Relaxed point defects in InGa7Sb8 (F-43m)

Each is one defect in a periodic cell, named by the atoms that it adds and removes. Nearby atoms may have rearranged, and its site needn't be the most stable one. Unless it was free, the lattice is the bulk crystal's, which may come from another functional.

Mn in place of one Ga atom (Ga27In4MnSb32, charge +4, atomic moments summing to 3.8 μB), loosely relaxed in r2SCAN+rVV10:
64
Lattice="0 12.3171 0 -12.3171 0 0 0 0 12.3171" pbc="T T T"
In -0.002 0.06 0.029
Ga -9.208 3.115 0.009
Ga -3.063 9.253 -0.001
Sb -7.7 1.535 1.541
Sb -10.785 4.621 1.537
Sb -1.544 7.691 1.53
Sb -4.632 10.774 1.529
Sb -1.66 1.633 1.645
Sb -4.604 4.567 1.59
Sb -7.765 7.763 1.588
Sb -10.732 10.726 1.604
Ga -9.208 6.153 3.044
Ga -3.11 6.192 3.045
Ga -9.215 0.01 3.08
Mn -12.267 3.066 3.102
Ga -6.174 3.083 3.079
Ga -12.315 9.239 3.069
Ga -6.122 9.247 3.067
Ga -3.094 12.298 3.079
Sb -1.669 4.52 4.522
Sb -10.721 7.738 4.548
Sb -4.592 1.585 4.571
Sb -7.704 4.614 4.622
Sb -4.629 7.69 4.634
Sb -7.763 10.689 4.571
Sb -1.541 10.781 4.628
Sb -10.75 1.494 4.656
Ga -9.219 3.069 6.146
In -0.004 6.127 6.096
Ga -6.166 6.159 6.145
Ga -3.067 9.247 6.138
In -6.152 0.001 6.154
Ga -3.096 3.084 6.179
Ga -9.237 9.224 6.166
Ga -12.276 12.303 6.171
Sb -1.541 1.529 7.689
Sb -10.732 4.55 7.745
Sb -4.635 4.629 7.702
Sb -7.692 7.691 7.694
Sb -1.592 7.736 7.74
Sb -10.775 10.759 7.715
Sb -7.76 1.581 7.784
Sb -4.565 10.711 7.761
Ga -3.067 0.021 9.225
Ga -12.314 3.092 9.237
Ga -6.126 3.09 9.229
Ga -9.237 6.184 9.212
Ga -3.064 6.157 9.223
Ga -12.303 9.241 9.233
Ga -6.169 9.247 9.228
Ga -9.236 12.308 9.25
Sb -10.721 1.609 10.736
Sb -7.766 4.568 10.712
Sb -4.552 7.768 10.707
Sb -1.591 10.736 10.736
Sb -4.626 1.526 10.783
Sb -1.544 4.626 10.786
Sb -10.782 7.698 10.774
Sb -7.69 10.78 10.784
Ga -6.161 0.014 12.315
Ga -3.105 3.112 12.288
Ga -12.276 6.171 12.307
In -6.14 6.193 12.282
Ga -9.238 9.264 12.291

Mn in place of one Ga atom (Ga27In4MnSb32, charge +2, atomic moments summing to 3.8 μB), relaxed in r2SCAN+rVV10:
64
Lattice="0 12.3171 0 -12.3171 0 0 0 0 12.3171" pbc="T T T"
In -12.31 0.042 0.003
Ga -9.228 3.116 0.012
Ga -12.286 6.157 0.008
Ga -3.064 9.253 0.007
Sb -7.701 1.536 1.534
Sb -1.534 7.69 1.53
Sb -4.63 10.769 1.53
Sb -1.638 1.607 1.602
Sb -10.797 4.594 1.554
Sb -4.594 4.562 1.581
Sb -7.757 7.75 1.584
Sb -10.737 10.725 1.597
Ga -9.234 6.151 3.047
Ga -9.221 0.009 3.08
Mn -12.307 3.041 3.113
Ga -6.17 3.085 3.087
Ga -3.095 6.183 3.054
Ga -6.144 9.238 3.062
Ga -0.011 9.247 3.085
Ga -3.09 12.307 3.068
Sb -1.643 4.541 4.549
Sb -10.719 7.745 4.545
Sb -4.566 1.593 4.559
Sb -7.707 4.62 4.618
Sb -4.627 7.695 4.626
Sb -7.749 10.7 4.569
Sb -1.538 10.786 4.619
Sb -10.75 1.51 4.655
In -6.146 0.01 6.147
In -12.312 6.152 6.119
Ga -3.064 9.248 6.143
Ga -9.215 3.08 6.169
Ga -3.094 3.097 6.183
Ga -6.16 6.162 6.152
Ga -9.239 9.236 6.165
Ga -12.291 12.312 6.172
Sb -1.537 1.534 7.687
Sb -10.734 4.556 7.746
Sb -4.633 4.626 7.704
Sb -7.698 7.692 7.693
Sb -1.59 7.745 7.741
Sb -4.565 10.712 7.743
Sb -10.776 10.763 7.707
Sb -7.74 1.575 7.764
Ga -9.234 -0.001 9.243
Ga -3.072 0.017 9.224
Ga -6.146 3.097 9.243
Ga -0.01 3.09 9.238
Ga -9.241 6.181 9.229
Ga -3.066 6.163 9.229
Ga -12.292 9.239 9.245
Ga -6.163 9.251 9.23
Sb -10.716 1.607 10.721
Sb -7.759 4.564 10.71
Sb -4.55 7.766 10.708
Sb -1.597 10.728 10.721
Sb -4.627 1.525 10.768
Sb -1.538 4.626 10.781
Sb -10.781 7.692 10.782
Sb -7.7 10.775 10.779
Ga -6.158 0.008 12.315
Ga -3.098 3.1 12.289
In -6.153 6.191 12.285
Ga -9.239 9.255 12.308

Mn in place of one Ga atom (Ga27In4MnSb32, atomic moments summing to 3.8 μB), relaxed in r2SCAN+rVV10:
64
Lattice="0 12.3171 0 -12.3171 0 0 0 0 12.3171" pbc="T T T"
In -12.31 0.048 0.015
Ga -6.158 0.005 -0.001
Ga -9.233 3.111 0.014
Ga -12.29 6.148 0.012
Ga -3.065 9.247 0.005
Ga -9.251 9.252 -0.001
Sb -7.706 1.534 1.539
Sb -1.54 7.694 1.533
Sb -4.631 10.77 1.532
Sb -1.655 1.618 1.589
Sb -10.798 4.599 1.558
Sb -4.61 4.589 1.575
Sb -7.76 7.763 1.584
Sb -10.737 10.742 1.602
Ga -9.231 6.147 3.047
Mn -12.313 3.03 3.113
Ga -6.169 3.079 3.078
Ga -3.106 6.177 3.068
Ga -6.148 9.225 3.068
Ga -0.013 9.242 3.077
Ga -9.205 12.296 3.106
Ga -3.092 12.305 3.064
Sb -1.648 4.555 4.527
Sb -10.715 7.754 4.545
Sb -10.737 1.516 4.633
Sb -4.566 1.599 4.561
Sb -7.705 4.619 4.622
Sb -4.625 7.708 4.626
Sb -7.728 10.701 4.576
Sb -1.532 10.794 4.618
In -12.31 6.14 6.107
Ga -3.064 9.249 6.148
Ga -12.279 0.001 6.157
In -6.141 0.003 6.155
Ga -9.21 3.056 6.173
Ga -3.091 3.098 6.17
Ga -6.159 6.162 6.154
Ga -9.235 9.234 6.166
Sb -1.532 1.541 7.679
Sb -10.738 4.554 7.732
Sb -4.631 4.627 7.705
Sb -7.701 7.694 7.7
Sb -1.586 7.745 7.732
Sb -10.778 10.768 7.707
Sb -7.732 1.58 7.767
Sb -4.558 10.726 7.752
Ga -3.062 0.014 9.229
Ga -6.149 3.09 9.246
Ga -0.013 3.081 9.235
Ga -9.249 6.159 9.225
Ga -3.064 6.156 9.228
Ga -12.291 9.229 9.243
Ga -6.159 9.245 9.233
Ga -9.236 12.312 9.243
Sb -10.715 1.613 10.721
Sb -7.76 4.569 10.711
Sb -4.548 7.768 10.707
Sb -1.587 10.736 10.725
Sb -4.624 1.534 10.769
Sb -1.539 4.627 10.781
Sb -10.782 7.692 10.782
Sb -7.702 10.777 10.782
Ga -3.11 3.103 12.302
In -6.17 6.193 12.281

Mn in place of one Ga atom (Ga27In4MnSb32, charge -2, atomic moments summing to 3.8 μB), relaxed in r2SCAN+rVV10:
64
Lattice="0 12.3171 0 -12.3171 0 0 0 0 12.3171" pbc="T T T"
Ga -3.083 3.076 0.005
Ga -9.238 9.233 0.005
Ga -3.089 9.226 0.001
Sb -7.694 1.534 1.522
Sb -10.782 4.62 1.522
Sb -1.531 7.697 1.524
Sb -4.618 10.784 1.525
Sb -1.595 1.581 1.593
Sb -4.572 4.563 1.601
Sb -7.752 7.742 1.599
Sb -10.734 10.721 1.592
Ga -6.195 3.073 3.085
Ga -0.005 3.079 3.075
Ga -9.24 6.12 3.084
Ga -3.077 6.182 3.073
Ga -6.133 9.237 3.073
Ga -0.014 9.226 3.084
Ga -9.236 12.31 3.075
Ga -3.089 12.3 3.085
Sb -10.783 1.531 4.608
Sb -4.556 1.607 4.552
Sb -7.701 4.614 4.614
Sb -1.6 4.565 4.566
Sb -4.609 7.707 4.604
Sb -10.707 7.759 4.552
Sb -7.749 10.715 4.566
Sb -1.53 10.785 4.617
In -6.147 0.007 6.144
Ga -9.238 3.077 6.127
In -12.309 6.168 6.145
Ga -3.079 9.236 6.129
Ga 0.001 12.314 6.149
Ga -3.081 3.07 6.187
Mn -6.151 6.161 6.151
Ga -9.242 9.232 6.187
Sb -1.526 1.529 7.692
Sb -7.747 1.596 7.742
Sb -10.718 4.568 7.742
Sb -4.609 4.612 7.693
Sb -7.7 7.704 7.692
Sb -1.603 7.743 7.748
Sb -4.572 10.712 7.747
Sb -10.784 10.787 7.692
Ga -6.129 3.078 9.227
Ga -0.006 3.081 9.232
Ga -3.084 6.117 9.236
Ga -9.235 6.186 9.227
Ga -6.196 9.229 9.237
Ga -0.007 9.232 9.232
Ga -9.235 12.309 9.233
Ga -3.083 12.308 9.232
Sb -10.709 1.607 10.707
Sb -7.74 4.574 10.709
Sb -4.556 7.757 10.699
Sb -1.593 10.722 10.726
Sb -4.614 1.533 10.779
Sb -1.529 4.619 10.783
Sb -10.782 7.701 10.779
Sb -7.695 10.786 10.783
In -12.304 0.013 12.301
Ga -9.228 3.087 12.312
In -6.145 6.169 12.308
Ga 0 6.163 12.314
Ga -6.152 12.315 12.315

Mn in place of one Ga atom (Ga27In4MnSb32, charge -1, atomic moments summing to 4.4 μB), relaxed in r2SCAN+rVV10:
64
Lattice="0 12.3171 0 -12.3171 0 0 0 0 12.3171" pbc="T T T"
Ga -0.005 6.165 -0.001
Ga -3.082 9.234 0
Ga -6.15 12.309 -0.001
Sb -7.702 1.525 1.518
Sb -10.789 4.612 1.519
Sb -1.544 7.691 1.538
Sb -4.626 10.771 1.54
Sb -1.592 1.585 1.59
Sb -4.565 4.565 1.595
Sb -7.75 7.749 1.595
Sb -10.73 10.722 1.59
Ga -6.184 3.069 3.059
Ga 0 3.079 3.076
Ga -9.246 6.131 3.06
Ga -3.089 6.182 3.088
Ga -6.134 9.224 3.089
Ga -0.007 9.234 3.077
Ga -9.236 12.314 3.075
Ga -3.081 12.308 3.076
Sb -10.788 1.527 4.615
Sb -4.56 1.604 4.555
Sb -7.712 4.602 4.578
Sb -1.596 4.564 4.564
Sb -4.635 7.68 4.632
Sb -10.712 7.754 4.556
Sb -7.75 10.72 4.565
Sb -1.545 10.77 4.622
In -6.149 0.005 6.147
Ga -9.235 3.078 6.117
In -12.31 6.165 6.147
Ga -3.092 9.223 6.132
Ga -0.005 12.309 6.146
Ga -3.065 3.069 6.179
Mn -6.19 6.122 6.176
Ga -9.244 9.249 6.179
Sb -1.523 1.527 7.699
Sb -7.74 1.606 7.738
Sb -10.708 4.574 7.737
Sb -4.586 4.607 7.703
Sb -7.706 7.726 7.701
Sb -1.596 7.748 7.747
Sb -4.568 10.719 7.747
Sb -10.788 10.79 7.699
Ga -9.224 0.008 9.222
Ga -12.306 3.091 9.222
Ga -6.119 3.081 9.229
Ga -3.067 6.131 9.238
Ga -9.232 6.195 9.229
Ga -6.184 9.247 9.237
Ga -0.001 9.236 9.233
Ga -3.079 12.314 9.233
Sb -10.713 1.602 10.712
Sb -7.736 4.577 10.705
Sb -4.561 7.753 10.707
Sb -1.591 10.724 10.728
Sb -4.618 1.528 10.784
Sb -1.527 4.613 10.784
Sb -10.787 7.696 10.783
Sb -7.701 10.788 10.784
In -12.305 0.01 12.304
Ga -9.222 3.093 12.3
Ga -3.079 3.078 12.314
In -6.148 6.166 12.312
Ga -9.237 9.235 12.314

Mn in place of one Ga atom (Ga27In4MnSb32, charge +1, atomic moments summing to 3.2 μB), relaxed in r2SCAN+rVV10:
64
Lattice="0 12.3171 0 -12.3171 0 0 0 0 12.3171" pbc="T T T"
In -12.298 0.033 0.007
Ga -6.153 0.001 0.002
Ga -9.229 3.109 0.015
Ga -12.285 6.141 0.014
Ga -3.061 9.24 0.008
Sb -7.698 1.534 1.54
Sb -1.526 7.685 1.537
Sb -4.624 10.764 1.536
Sb -1.623 1.6 1.614
Sb -10.797 4.582 1.573
Sb -4.585 4.563 1.595
Sb -7.747 7.746 1.592
Sb -10.728 10.721 1.605
Ga -9.231 6.141 3.049
Mn -12.31 3.031 3.124
Ga -6.166 3.068 3.088
Ga -3.088 6.174 3.063
Ga -6.149 9.227 3.064
Ga -0.01 9.236 3.086
Ga -9.216 12.308 3.084
Ga -3.088 12.295 3.068
Sb -4.556 1.59 4.566
Sb -1.622 4.542 4.558
Sb -7.698 4.616 4.623
Sb -10.708 7.746 4.551
Sb -4.618 7.698 4.631
Sb -7.733 10.705 4.581
Sb -1.533 10.782 4.625
Sb -10.747 1.507 4.654
In -12.299 6.15 6.127
In -6.141 0.004 6.155
Ga -9.214 3.075 6.17
Ga -3.089 3.088 6.179
Ga -6.154 6.156 6.156
Ga -9.231 9.231 6.166
Ga -3.066 9.241 6.152
Ga -12.29 12.301 6.173
Sb -1.532 1.531 7.692
Sb -4.625 4.621 7.71
Sb -7.692 7.689 7.701
Sb -1.585 7.744 7.749
Sb -10.769 10.759 7.716
Sb -7.732 1.577 7.77
Sb -10.727 4.554 7.755
Sb -4.559 10.716 7.758
Ga -3.066 0.006 9.233
Ga -6.149 3.094 9.249
Ga -0.01 3.071 9.237
Ga -3.062 6.149 9.233
Ga -9.233 6.165 9.236
Ga -6.158 9.24 9.235
Ga -9.229 12.308 9.245
Ga -12.286 9.225 9.251
Sb -10.706 1.608 10.727
Sb -7.745 4.568 10.727
Sb -4.541 7.759 10.714
Sb -1.585 10.726 10.732
Sb -4.619 1.526 10.776
Sb -1.528 4.618 10.787
Sb -10.772 7.684 10.792
Sb -7.692 10.772 10.787
Ga -3.09 3.094 12.301
In -6.146 6.183 12.294
Ga -9.234 9.24 12.312

Mn in place of one Ga atom (Ga27In4MnSb32, charge +3, atomic moments summing to 4.4 μB), relaxed in r2SCAN+rVV10:
64
Lattice="0 12.3171 0 -12.3171 0 0 0 0 12.3171" pbc="T T T"
In -12.314 0.043 0.008
Ga -9.227 3.117 0.007
Ga -12.285 6.158 0
Ga -3.066 9.25 0.002
Sb -7.702 1.536 1.537
Sb -1.537 7.689 1.532
Sb -4.633 10.769 1.532
Sb -1.646 1.608 1.611
Sb -10.789 4.606 1.55
Sb -4.593 4.567 1.589
Sb -7.76 7.759 1.59
Sb -10.732 10.725 1.604
Ga -9.228 6.152 3.042
Ga -9.216 0.006 3.082
Mn -12.294 3.049 3.105
Ga -6.171 3.083 3.077
Ga -3.097 6.188 3.057
Ga -6.141 9.239 3.063
Ga -0.01 9.243 3.073
Ga -3.094 12.302 3.063
Sb -1.647 4.541 4.548
Sb -10.72 7.744 4.55
Sb -4.572 1.59 4.567
Sb -7.704 4.62 4.622
Sb -4.628 7.699 4.631
Sb -7.748 10.699 4.578
Sb -1.536 10.787 4.622
Sb -10.749 1.502 4.657
In -12.315 6.146 6.113
Ga -6.159 6.162 6.149
Ga -3.064 9.25 6.135
In -6.146 0.006 6.15
Ga -9.216 3.075 6.154
Ga -3.096 3.095 6.176
Ga -9.24 9.233 6.162
Ga -12.29 12.309 6.168
Sb -1.536 1.537 7.689
Sb -4.633 4.626 7.707
Sb -7.697 7.693 7.695
Sb -1.593 7.744 7.746
Sb -10.777 10.762 7.712
Sb -7.748 1.577 7.775
Sb -10.732 4.554 7.75
Sb -4.559 10.714 7.758
Ga -3.065 0.023 9.222
Ga -6.142 3.095 9.236
Ga -0.01 3.087 9.234
Ga -9.24 6.181 9.219
Ga -3.066 6.158 9.226
Ga -12.296 9.238 9.236
Ga -6.165 9.249 9.226
Ga -9.24 12.313 9.243
Sb -10.719 1.607 10.73
Sb -7.76 4.567 10.714
Sb -4.552 7.765 10.71
Sb -1.595 10.727 10.729
Sb -4.629 1.526 10.774
Sb -1.538 4.626 10.785
Sb -10.783 7.693 10.782
Sb -7.696 10.778 10.782
Ga -6.159 0.009 12.313
Ga -3.098 3.099 12.286
In -6.152 6.191 12.284
Ga -9.24 9.255 12.295
